Relaxed structures: R-3m MgAl2Se4(0001) on Fd-3m Ge(100)

6 cells of MgAl2Se4(0001) on 5 of Ge(100), with [1-210] along [011]; the film is strained by +3.3% and −0.6% in the plane and −0.4% along its normal. The learned potential PET-MAD placed the film on the substrate, for up to three pairs of terminations. DFT then relaxed up to 6 Å on each side of the interface, with the rest of the substrate held and the rest of the film rigid, and the same atoms of each slab alone.

The interface (24 Al, 80 Ge, 10 H, 12 Mg and 48 Se atoms), relaxed in r2SCAN+rVV10:
174
Lattice="4.0008 0 0 0 20.004 0 0 0 60.48" pbc="T T F"
H 1.194 2.016 6.609
H 2.812 2.007 6.614
H 1.194 6.016 6.609
H 2.812 6.008 6.614
H 1.194 10.017 6.609
H 2.812 10.009 6.614
H 1.194 14.018 6.609
H 2.812 14.01 6.614
H 1.194 18.019 6.609
H 2.812 18.011 6.614
Ge 0.005 2.009 7.554
Ge 0.005 6.01 7.554
Ge 0.005 10.011 7.554
Ge 0.005 14.011 7.554
Ge 0.005 18.012 7.554
Ge 0.003 0.008 8.931
Ge 0.003 4.009 8.931
Ge 0.003 8.01 8.931
Ge 0.003 12.011 8.931
Ge 0.003 16.012 8.931
Ge 2.004 0.005 10.34
Ge 2.004 4.005 10.34
Ge 2.004 8.006 10.34
Ge 2.004 12.007 10.34
Ge 2.004 16.008 10.34
Ge 2.001 2.005 11.761
Ge 2.001 6.005 11.761
Ge 2.001 10.006 11.761
Ge 2.001 14.007 11.761
Ge 2.001 18.008 11.761
Ge 0 2 13.178
Ge 0 6.001 13.178
Ge 0 10.002 13.178
Ge 0 14.003 13.178
Ge 0 18.004 13.178
Ge 0 0 14.592
Ge 0 4.001 14.592
Ge 0 8.002 14.592
Ge 0 12.002 14.592
Ge 0 16.003 14.592
Ge 2 0 16.007
Ge 2 4.001 16.007
Ge 2 8.002 16.007
Ge 2 12.002 16.007
Ge 2 16.003 16.007
Ge 2 2 17.421
Ge 2 6.001 17.421
Ge 2 10.002 17.421
Ge 2 14.003 17.421
Ge 2 18.004 17.421
Ge 0 2 18.836
Ge 0 6.001 18.836
Ge 0 10.002 18.836
Ge 0 14.003 18.836
Ge 0 18.004 18.836
Ge 0 0 20.25
Ge 0 4.001 20.25
Ge 0 8.002 20.25
Ge 0 12.002 20.25
Ge 0 16.003 20.25
Ge 2 0 21.665
Ge 2 4.001 21.665
Ge 2 8.002 21.665
Ge 2 12.002 21.665
Ge 2 16.003 21.665
Ge 2 2 23.079
Ge 2 6.001 23.079
Ge 2 10.002 23.079
Ge 2 14.003 23.079
Ge 2 18.004 23.079
Ge 0.003 1.998 24.508
Ge 4 6.011 24.499
Ge 3.998 10 24.502
Ge 4 13.989 24.498
Ge 0.003 18.003 24.507
Ge 3.995 -0.001 25.946
Ge 0.017 4.013 25.92
Ge 3.977 8.006 25.935
Ge 3.982 11.995 25.933
Ge 0.015 15.987 25.917
Ge 2.027 4.008 27.375
Ge 1.97 8 27.398
Ge 1.976 11.99 27.396
Ge 2.024 15.985 27.371
Ge 1.973 19.999 27.414
Ge 2.713 2.006 28.66
Ge 1.325 5.985 28.697
Ge 2.662 9.994 28.712
Ge 1.331 14.006 28.693
Ge 2.701 17.986 28.658
Se 1.013 3.341 31.55
Se 2.98 6.671 31.547
Se 3.007 0.01 31.597
Se 1.047 9.999 31.553
Se 2.978 13.331 31.559
Se 1.017 16.672 31.564
Al 1.009 1.107 32.609
Al 3.004 4.419 32.587
Al 1.001 7.749 32.586
Al 3.025 11.091 32.588
Al 0.992 14.433 32.587
Al 3.013 17.763 32.598
Se 1.008 1.007 34.896
Se 3.011 4.341 34.876
Se 0.999 7.674 34.874
Se 3.021 11.002 34.876
Se 1 14.332 34.877
Se 3.01 17.666 34.888
Mg 1.008 3.253 36.301
Mg 3.008 6.587 36.301
Mg 1.008 9.921 36.301
Mg 3.008 13.255 36.301
Mg 1.008 16.589 36.301
Mg 3.008 19.923 36.301
Se 3.008 2.17 37.719
Se 1.007 5.504 37.719
Se 3.008 8.838 37.719
Se 1.007 12.172 37.719
Se 3.008 15.506 37.719
Se 1.007 18.84 37.719
Al 3.009 2.126 40.009
Al 1.008 5.46 40.009
Al 3.009 8.794 40.009
Al 1.008 12.128 40.009
Al 3.009 15.462 40.009
Al 1.008 18.796 40.009
Se 1.006 3.217 41.039
Se 3.007 6.551 41.039
Se 1.006 9.885 41.039
Se 3.007 13.219 41.039
Se 1.006 16.553 41.039
Se 3.007 19.887 41.039
Se 3.009 2.181 44.363
Se 1.008 5.515 44.363
Se 3.009 8.849 44.363
Se 1.008 12.183 44.363
Se 3.009 15.517 44.363
Se 1.008 18.851 44.363
Al 1.007 3.272 45.393
Al 3.007 6.606 45.393
Al 1.007 9.94 45.393
Al 3.007 13.274 45.393
Al 1.007 16.608 45.393
Al 3.007 19.942 45.393
Se 1.007 3.224 47.682
Se 3.008 6.558 47.682
Se 1.007 9.892 47.682
Se 3.008 13.226 47.682
Se 1.007 16.56 47.682
Se 3.008 19.894 47.682
Mg 3.008 2.142 49.1
Mg 1.008 5.476 49.1
Mg 3.008 8.81 49.1
Mg 1.008 12.144 49.1
Mg 3.008 15.478 49.1
Mg 1.008 18.812 49.1
Se 1.008 1.054 50.518
Se 3.008 4.388 50.518
Se 1.008 7.723 50.518
Se 3.008 11.057 50.518
Se 1.008 14.391 50.518
Se 3.008 17.725 50.518
Al 1.006 0.933 52.804
Al 3.006 4.267 52.804
Al 1.006 7.601 52.804
Al 3.006 10.935 52.804
Al 1.006 14.269 52.804
Al 3.006 17.603 52.804
Se 3.005 2.026 53.84
Se 1.005 5.36 53.84
Se 3.005 8.694 53.84
Se 1.005 12.028 53.84
Se 3.005 15.362 53.84
Se 1.005 18.696 53.84

The strained slab of R-3m MgAl2Se4(0001) alone (24 Al, 12 Mg and 48 Se atoms), relaxed in r2SCAN+rVV10:
84
Lattice="4.0008 0 0 0 20.004 0 0 0 35.84" pbc="T T F"
Se 3.012 0.011 6.781
Se 1.013 3.345 6.782
Se 3.013 6.679 6.781
Se 1.01 10.012 6.782
Se 3.014 13.347 6.782
Se 1.012 16.682 6.782
Al 1.01 1.103 7.819
Al 3.012 4.438 7.818
Al 1.012 7.771 7.819
Al 3.01 11.105 7.818
Al 1.012 14.44 7.818
Al 3.011 17.773 7.819
Se 1.012 0.994 10.103
Se 3.012 4.329 10.102
Se 1.012 7.662 10.102
Se 3.012 10.996 10.102
Se 1.012 14.33 10.102
Se 3.012 17.664 10.102
Mg 1.011 3.245 11.52
Mg 3.011 6.579 11.52
Mg 1.011 9.913 11.52
Mg 3.011 13.247 11.52
Mg 1.011 16.581 11.52
Mg 3.011 19.915 11.52
Se 3.011 2.162 12.938
Se 1.01 5.496 12.938
Se 3.011 8.83 12.938
Se 1.01 12.164 12.938
Se 3.011 15.498 12.938
Se 1.01 18.832 12.938
Al 3.012 2.118 15.227
Al 1.011 5.452 15.227
Al 3.012 8.786 15.227
Al 1.011 12.12 15.227
Al 3.012 15.454 15.227
Al 1.011 18.788 15.227
Se 1.009 3.209 16.258
Se 3.01 6.543 16.258
Se 1.009 9.877 16.258
Se 3.01 13.211 16.258
Se 1.009 16.545 16.258
Se 3.01 19.879 16.258
Se 3.012 2.173 19.582
Se 1.012 5.507 19.582
Se 3.012 8.841 19.582
Se 1.012 12.175 19.582
Se 3.012 15.509 19.582
Se 1.012 18.843 19.582
Al 1.01 3.264 20.612
Al 3.01 6.598 20.612
Al 1.01 9.932 20.612
Al 3.01 13.266 20.612
Al 1.01 16.6 20.612
Al 3.01 19.934 20.612
Se 1.01 3.216 22.9
Se 3.011 6.55 22.9
Se 1.01 9.884 22.9
Se 3.011 13.218 22.9
Se 1.01 16.552 22.9
Se 3.011 19.886 22.9
Mg 3.011 2.134 24.319
Mg 1.011 5.468 24.319
Mg 3.011 8.802 24.319
Mg 1.011 12.136 24.319
Mg 3.011 15.47 24.319
Mg 1.011 18.804 24.319
Se 1.011 1.046 25.737
Se 3.011 4.38 25.737
Se 1.011 7.715 25.737
Se 3.011 11.049 25.737
Se 1.011 14.382 25.737
Se 3.011 17.716 25.737
Al 1.009 0.925 28.023
Al 3.009 4.259 28.023
Al 1.009 7.593 28.023
Al 3.009 10.927 28.023
Al 1.009 14.261 28.023
Al 3.009 17.595 28.023
Se 3.008 2.018 29.059
Se 1.008 5.352 29.059
Se 3.008 8.686 29.059
Se 1.008 12.02 29.059
Se 3.008 15.354 29.059
Se 1.008 18.688 29.059
